Relaxed structures: Cmcm V2B3(010) on Fm-3m NdSe(100)

2 cells of V2B3(010) on 1 of NdSe(100), with [10-1] along [011]; the film is strained by +0.3% and −1.4% in the plane and +0.3% along its normal. The learned potential PET-MAD placed the film on the substrate, for up to three pairs of terminations. DFT then relaxed up to 6 Å on each side of the interface, with the rest of the substrate held and the rest of the film rigid, and the same atoms of each slab alone.

The interface (24 B, 4 Nd, 4 Se and 16 V atoms), relaxed in r2SCAN+rVV10:
48
Lattice="4.2116 0 0 0 4.2116 0 0 0 43.2" pbc="T T F"
Se 4.211 0.007 7.409
Nd 2.104 2.113 7.728
Nd 4.211 0.003 10.601
Se 2.106 2.109 10.641
Nd 2.098 2.117 13.521
Se 4.204 0.011 13.724
Se 2.092 2.126 16.471
Nd 4.198 0.019 16.764
V 2.084 2.138 19.051
V 4.19 0.033 19.21
B 2.084 0.033 19.711
B 4.19 2.139 19.711
B 3.119 1.104 20.658
B 1.049 3.174 20.658
V 1.024 1.079 21.541
V 3.144 3.199 21.541
B 3.133 1.09 22.403
B 1.035 3.188 22.403
B 2.084 0.033 23.266
B 4.19 2.139 23.266
V 4.19 0.033 24.134
V 2.084 2.139 24.134
B 2.084 0.034 24.997
B 4.189 2.139 24.997
B 3.136 1.087 25.938
B 1.03 3.193 25.938
V 1.031 1.086 26.612
V 3.136 3.192 26.612
V 3.136 1.086 28.254
V 1.03 3.192 28.254
B 1.03 1.086 28.927
B 3.136 3.192 28.927
B 4.189 0.033 29.868
B 2.083 2.139 29.868
V 2.083 0.033 30.732
V 4.189 2.139 30.732
B 4.189 0.034 31.596
B 2.083 2.139 31.596
B 1.031 1.086 32.454
B 3.137 3.192 32.454
V 3.137 1.087 33.282
V 1.031 3.193 33.282
B 1.031 1.087 34.189
B 3.137 3.192 34.189
B 4.191 0.033 35.157
B 2.085 2.139 35.157
V 2.085 0.034 35.679
V 4.191 2.14 35.679

The strained slab of Cmcm V2B3(010) alone (24 B and 16 V atoms), relaxed in r2SCAN+rVV10:
40
Lattice="4.2116 0 0 0 4.2116 0 0 0 30.24" pbc="T T F"
V 4.185 0.039 6.809
V 2.079 2.145 6.809
B 2.079 0.039 7.404
B 4.185 2.145 7.404
B 3.132 1.092 8.337
B 1.026 3.198 8.337
V 1.026 1.092 9.225
V 3.132 3.198 9.225
B 3.132 1.092 10.084
B 1.026 3.198 10.084
B 2.079 0.039 10.95
B 4.185 2.145 10.95
V 4.185 0.039 11.818
V 2.079 2.145 11.818
B 2.079 0.039 12.682
B 4.185 2.145 12.682
B 3.131 1.093 13.623
B 1.026 3.198 13.623
V 1.026 1.092 14.296
V 3.132 3.197 14.296
V 3.131 1.092 15.938
V 1.025 3.198 15.938
B 1.026 1.092 16.611
B 3.131 3.198 16.611
B 4.184 0.039 17.552
B 2.079 2.145 17.552
V 2.079 0.039 18.416
V 4.184 2.144 18.416
B 4.185 0.039 19.281
B 2.079 2.145 19.281
B 1.026 1.092 20.138
B 3.132 3.198 20.138
V 3.132 1.092 20.967
V 1.026 3.198 20.967
B 1.026 1.092 21.873
B 3.132 3.198 21.873
B 4.186 0.038 22.842
B 2.081 2.144 22.842
V 2.08 0.04 23.364
V 4.186 2.146 23.364
